Relaxed surfaces of Zr5Sn4 (P63/mcm)

Miller indices refer to the conventional cell with roughly a = 8.8 Å, c = 6.0 Å. A slab's termination, or an adsorbate's site, needn't be the most stable one. Unless it was free, the lattice is the bulk crystal's, which may come from another functional.

A (0001) slab with F added as an adsorbate (1 F, 32 Sn and 40 Zr atoms), relaxed in r2SCAN with the first 39 atoms held:
73
Lattice="8.825 0 0 0 15.2853 0 0 0 26.9149" pbc="T T F"
Sn 3.035 7.729 5.79
Zr 4.397 2.56 6.525
Zr 0.124 10.129 6.524
Sn 1.666 2.932 7.642
Sn 6.114 4.746 7.586
Sn 6.116 10.573 7.551
Sn 1.72 12.395 7.622
Sn 5.498 15.265 7.577
Zr 3.203 5.507 7.82
Sn 0.901 7.567 7.804
Zr 2.574 0.038 7.919
Zr 7.531 2.196 7.928
Zr 6.802 7.687 7.895
Zr 3.139 9.786 7.874
Zr 7.609 13.06 7.918
Sn 0.022 0.004 9.043
Zr 8.777 5.054 9.12
Zr 4.45 12.736 9.071
Sn 4.349 7.646 9.226
Zr 4.431 2.539 9.259
Zr 8.82 10.202 9.273
Zr 6.406 0.002 10.679
Zr 1.237 2.089 10.716
Sn 2.663 4.674 10.729
Zr 5.64 5.476 10.691
Zr 5.656 9.822 10.678
Sn 2.717 10.629 10.75
Zr 1.235 13.187 10.701
Sn 3.46 15.249 10.736
Sn 7.153 2.959 10.777
Zr 1.894 7.633 10.77
Sn 7.785 7.62 10.755
Sn 7.11 12.356 10.764
Zr 4.414 2.544 12.17
Zr 8.823 5.099 12.245
Sn 4.418 7.653 12.182
Zr 8.818 10.194 12.182
Zr 4.419 12.734 12.232
Sn 8.819 15.275 12.233
Zr 2.524 0.006 13.627
Sn 6.101 4.685 13.636
Sn 6.125 10.575 13.645
Sn 5.466 0.017 13.655
Zr 7.617 2.177 13.729
Sn 1.754 2.968 13.715
Zr 3.192 5.558 13.671
Zr 6.798 7.642 13.706
Sn 0.951 7.681 13.742
Zr 3.195 9.743 13.713
Sn 1.698 12.296 13.666
Zr 7.579 13.101 13.726
Zr 4.415 12.718 15.148
Zr 0 5.13 15.185
Sn 0.065 15.267 15.17
Zr 4.525 2.572 15.277
Sn 4.344 7.625 15.412
Zr 8.778 10.197 15.358
Sn 3.553 0.066 16.534
Zr 5.707 5.413 16.492
Zr 5.61 9.89 16.483
Zr 1.274 13.15 16.542
Zr 6.464 15.26 16.525
Zr 1.228 2.036 16.656
Sn 2.774 4.602 16.651
Zr 1.818 7.566 16.696
Sn 7.648 7.668 16.679
Sn 2.679 10.536 16.791
Sn 7.19 2.914 16.876
Sn 7.107 12.371 16.877
Zr 0.122 5.196 17.943
Zr 4.228 12.838 17.924
F 1.279 6.873 18.646
Sn 1.698 15.09 18.726

A (0001) slab with F added as an adsorbate (1 F, 32 Sn and 40 Zr atoms), relaxed in r2SCAN with the first 39 atoms held:
73
Lattice="8.825 0 0 0 15.2853 0 0 0 26.9149" pbc="T T F"
Sn 3.035 7.729 5.79
Zr 4.397 2.56 6.525
Zr 0.124 10.129 6.524
Sn 1.666 2.932 7.642
Sn 6.114 4.746 7.586
Sn 6.116 10.573 7.551
Sn 1.72 12.395 7.622
Sn 5.498 15.265 7.577
Zr 3.203 5.507 7.82
Sn 0.901 7.567 7.804
Zr 2.574 0.038 7.919
Zr 7.531 2.196 7.928
Zr 6.802 7.687 7.895
Zr 3.139 9.786 7.874
Zr 7.609 13.06 7.918
Sn 0.022 0.004 9.043
Zr 8.777 5.054 9.12
Zr 4.45 12.736 9.071
Sn 4.349 7.646 9.226
Zr 4.431 2.539 9.259
Zr 8.82 10.202 9.273
Zr 6.406 0.002 10.679
Zr 1.237 2.089 10.716
Sn 2.663 4.674 10.729
Zr 5.64 5.476 10.691
Zr 5.656 9.822 10.678
Sn 2.717 10.629 10.75
Zr 1.235 13.187 10.701
Sn 3.46 15.249 10.736
Sn 7.153 2.959 10.777
Zr 1.894 7.633 10.77
Sn 7.785 7.62 10.755
Sn 7.11 12.356 10.764
Zr 4.414 2.544 12.17
Zr 8.823 5.099 12.245
Sn 4.418 7.653 12.182
Zr 8.818 10.194 12.182
Zr 4.419 12.734 12.232
Sn 8.819 15.275 12.233
Zr 2.518 0.009 13.637
Sn 6.084 4.69 13.647
Sn 5.458 0.029 13.668
Zr 7.609 2.179 13.73
Sn 1.75 2.972 13.7
Zr 3.172 5.56 13.707
Zr 6.831 7.638 13.743
Sn 0.954 7.678 13.684
Zr 3.185 9.74 13.715
Sn 6.129 10.572 13.657
Sn 1.698 12.297 13.663
Zr 7.582 13.108 13.736
Zr 8.798 5.12 15.138
Zr 4.417 12.723 15.145
Sn 0.068 15.281 15.191
Zr 4.473 2.601 15.303
Zr 8.784 10.185 15.348
Sn 4.387 7.642 15.383
Zr 5.685 5.447 16.509
Zr 1.833 7.599 16.513
Zr 5.631 9.869 16.508
Zr 1.276 13.133 16.531
Zr 6.45 15.26 16.53
Sn 3.529 0.075 16.58
Zr 1.216 2.111 16.624
Sn 7.156 2.918 16.828
Sn 2.711 4.707 16.769
Sn 7.727 7.645 16.824
Sn 2.694 10.526 16.793
Sn 7.116 12.365 16.867
Zr 4.261 12.812 17.906
Zr 0.009 5.106 18.086
Sn 1.489 15.154 18.649
F 8.819 5.213 20.001

A (0001) slab (32 Sn and 40 Zr atoms), relaxed in r2SCAN with the first 39 atoms held:
72
Lattice="8.825 0 0 0 15.2853 0 0 0 26.9149" pbc="T T F"
Sn 3.035 7.729 5.79
Zr 4.397 2.56 6.525
Zr 0.124 10.129 6.524
Sn 1.666 2.932 7.642
Sn 6.114 4.746 7.586
Sn 6.116 10.573 7.551
Sn 1.72 12.395 7.622
Sn 5.498 15.265 7.577
Zr 3.203 5.507 7.82
Sn 0.901 7.567 7.804
Zr 2.574 0.038 7.919
Zr 7.531 2.196 7.928
Zr 6.802 7.687 7.895
Zr 3.139 9.786 7.874
Zr 7.609 13.06 7.918
Sn 0.022 0.004 9.043
Zr 8.777 5.054 9.12
Zr 4.45 12.736 9.071
Sn 4.349 7.646 9.226
Zr 4.431 2.539 9.259
Zr 8.82 10.202 9.273
Zr 6.406 0.002 10.679
Zr 1.237 2.089 10.716
Sn 2.663 4.674 10.729
Zr 5.64 5.476 10.691
Zr 5.656 9.822 10.678
Sn 2.717 10.629 10.75
Zr 1.235 13.187 10.701
Sn 3.46 15.249 10.736
Sn 7.153 2.959 10.777
Zr 1.894 7.633 10.77
Sn 7.785 7.62 10.755
Sn 7.11 12.356 10.764
Zr 4.414 2.544 12.17
Zr 8.823 5.099 12.245
Sn 4.418 7.653 12.182
Zr 8.818 10.194 12.182
Zr 4.419 12.734 12.232
Sn 8.819 15.275 12.233
Zr 2.518 0.012 13.646
Sn 6.086 4.684 13.639
Sn 5.453 0.024 13.662
Zr 7.6 2.168 13.722
Sn 1.751 2.971 13.685
Zr 3.177 5.554 13.7
Zr 6.832 7.641 13.736
Sn 0.953 7.679 13.679
Zr 3.18 9.741 13.715
Sn 6.128 10.573 13.651
Sn 1.698 12.299 13.664
Zr 7.584 13.107 13.738
Zr 4.417 12.727 15.141
Zr 8.806 5.104 15.156
Sn 0.062 15.282 15.186
Zr 4.462 2.585 15.296
Zr 8.79 10.192 15.342
Sn 4.391 7.639 15.373
Zr 5.705 5.447 16.487
Zr 1.839 7.604 16.499
Zr 5.63 9.869 16.497
Zr 1.274 13.143 16.539
Zr 6.436 15.242 16.522
Sn 3.509 0.072 16.615
Zr 1.205 2.137 16.591
Sn 7.123 2.897 16.829
Sn 2.745 4.709 16.772
Sn 7.739 7.663 16.835
Sn 2.692 10.532 16.797
Sn 7.125 12.352 16.864
Zr 0.016 5.085 17.888
Zr 4.299 12.791 17.889
Sn 1.355 15.207 18.618
